Relaxed surfaces of Mo2C (Pnnm)

Miller indices refer to the conventional cell with roughly a = 5.2 Å, b = 4.8 Å, c = 3.0 Å. A slab's termination, or an adsorbate's site, needn't be the most stable one. Unless it was free, the lattice is the bulk crystal's, which may come from another functional.

A (011) slab (10 C and 20 Mo atoms), relaxed in r2SCAN:
30
Lattice="5.2474 0 0 0 5.5811 0 0 0 25.9631" pbc="T T F"
Mo 1.766 0.924 7.62
Mo 0.858 3.714 7.62
C 2.722 2.785 7.708
C 5.149 5.575 7.708
Mo 4.422 1.798 8.493
Mo 3.449 4.588 8.493
Mo 1.76 2.601 9.826
Mo 0.864 5.391 9.826
C 5.216 1.631 10.429
C 2.655 4.422 10.429
Mo 3.448 0.671 11.071
Mo 4.423 3.462 11.071
Mo 0.808 1.414 12.373
Mo 1.815 4.205 12.373
C 2.624 0.475 12.982
C 0 3.266 12.982
Mo 3.432 2.327 13.59
Mo 4.439 5.118 13.59
Mo 1.8 0.28 14.892
Mo 0.824 3.07 14.892
C 2.592 2.11 15.534
C 0.032 4.901 15.534
Mo 4.383 1.141 16.137
Mo 3.488 3.931 16.137
Mo 1.799 1.944 17.47
Mo 0.825 4.734 17.47
Mo 3.481 0.027 18.343
C 0.099 0.957 18.255
Mo 4.39 2.818 18.343
C 2.525 3.748 18.255

A (110) slab (8 C and 16 Mo atoms), relaxed in r2SCAN:
24
Lattice="3.019 0 0 0 7.0406 0 0 0 27.969" pbc="T T F"
Mo 1.509 6.894 7.489
Mo 0 2.138 8.491
C 1.509 3.606 8.599
C 0 0.014 8.766
Mo 0 4.94 9.104
Mo 1.509 0.284 10.248
Mo 1.509 2.916 10.756
Mo 0 5.213 11.859
C 0 3.136 12.234
C 1.509 6.627 12.244
Mo 0 1.023 12.568
Mo 1.509 3.323 13.661
Mo 1.509 6.066 14.308
Mo 0 1.325 15.401
C 1.509 2.762 15.725
C 0 6.253 15.735
Mo 0 4.176 16.11
Mo 1.509 6.473 17.214
Mo 1.509 2.065 17.721
Mo 0 4.449 18.865
C 0 2.335 19.203
C 1.509 5.783 19.37
Mo 0 0.211 19.478
Mo 1.509 2.495 20.48

A (111) slab (20 C and 40 Mo atoms), relaxed in r2SCAN:
60
Lattice="5.5811 0 0 -2.3151 11.6589 0 0 0 26.0082" pbc="T T F"
C 2.103 10.415 7.5
C 1.572 1.117 8.176
C 3.121 6.957 8.152
Mo 0.379 10.959 8.328
Mo 4.265 5.214 8.448
Mo 3.448 2.003 8.467
Mo -0.518 7.796 8.46
Mo 5.364 0.168 8.613
Mo 1.35 6.004 8.689
Mo 2.31 8.83 8.663
Mo 0.741 2.945 8.802
C 4.424 3.476 9.522
C 0.461 9.3 9.549
Mo 1.862 1.04 10.496
Mo 2.54 3.91 10.458
Mo 3.511 6.832 10.471
Mo -1.391 9.766 10.48
C 0 0.011 10.681
C 1.627 5.833 10.703
Mo 4.633 1.901 10.948
Mo -0.193 4.778 10.903
Mo 0.66 7.731 10.948
Mo 1.437 10.627 10.909
C -1.161 8.201 11.848
C 2.797 2.367 11.864
Mo 0.975 2.86 12.81
Mo 1.839 5.734 12.792
Mo 2.613 8.699 12.816
Mo -2.108 11.561 12.788
C 0 4.723 13.004
C 1.633 10.553 13.004
Mo 2.969 0.748 13.192
Mo 3.742 3.713 13.216
Mo -0.975 6.587 13.198
Mo -0.207 9.545 13.221
C 2.784 7.08 14.144
C 1.161 1.246 14.16
Mo 4.921 1.716 15.06
Mo 0.193 4.669 15.105
Mo 0.948 7.546 15.06
Mo 1.829 10.479 15.1
C 3.954 3.614 15.306
C 0 9.436 15.327
Mo 2.07 2.615 15.537
Mo 3.042 5.537 15.55
Mo 3.719 8.407 15.512
Mo -0.925 11.34 15.528
C 5.12 0.147 16.459
C 1.157 5.971 16.486
Mo -0.741 6.502 17.206
Mo 3.271 0.617 17.345
Mo 4.231 3.443 17.319
Mo 0.217 9.279 17.396
Mo 0.518 1.651 17.549
Mo 2.133 7.444 17.542
Mo 1.316 4.233 17.56
Mo 2.887 10.146 17.68
C -1.572 8.33 17.832
C 2.46 2.49 17.857
C 1.163 10.691 18.508

A (210) slab (20 C and 40 Mo atoms), relaxed in r2SCAN:
60
Lattice="6.0379 0 0 0 10.7552 0 0 0 26.0312" pbc="T T F"
C 0 0.031 7.616
C 1.517 7.471 8.338
C 4.521 7.471 8.338
Mo 1.535 3.421 8.406
Mo 4.503 3.421 8.406
Mo 0 8.93 8.431
Mo 1.592 0.705 8.575
Mo 4.446 0.705 8.575
Mo 0 6.04 8.65
Mo 3.019 8.916 8.569
Mo 3.019 6.03 8.656
C 0 4.088 9.534
C 3.019 4.098 9.564
Mo 0 2.219 10.605
Mo 1.51 7.521 10.557
Mo 4.528 7.521 10.557
C 1.511 0.771 10.671
C 4.527 0.771 10.671
Mo 3.019 2.25 10.682
Mo 0 10.032 10.798
Mo 3.019 10.044 10.812
Mo 1.5 4.786 10.892
Mo 4.538 4.786 10.892
C 0 8.227 11.883
C 3.019 8.218 11.903
Mo 1.517 0.88 12.859
Mo 4.521 0.88 12.859
Mo 0 6.314 12.854
Mo 3.019 6.317 12.873
C 1.509 4.866 13.016
C 4.528 4.866 13.016
Mo 0 3.416 13.158
Mo 3.019 3.419 13.178
Mo 1.502 8.853 13.172
Mo 4.535 8.853 13.172
C 0 1.515 14.129
C 3.019 1.506 14.148
Mo 1.519 4.946 15.14
Mo 4.519 4.946 15.14
Mo 0 10.444 15.22
Mo 3.019 10.455 15.233
Mo 0 7.482 15.349
Mo 3.019 7.513 15.426
C 1.508 8.961 15.36
C 4.53 8.961 15.36
Mo 1.509 2.211 15.475
Mo 4.529 2.211 15.475
C 0 5.634 16.467
C 3.019 5.644 16.497
Mo 0 3.703 17.375
Mo 3.019 3.692 17.381
Mo 0 0.817 17.462
Mo 1.427 9.027 17.456
Mo 4.611 9.027 17.456
Mo 3.019 0.802 17.6
Mo 1.484 6.311 17.625
Mo 4.554 6.311 17.625
C 1.502 2.261 17.693
C 4.536 2.261 17.693
C 3.019 9.702 18.415
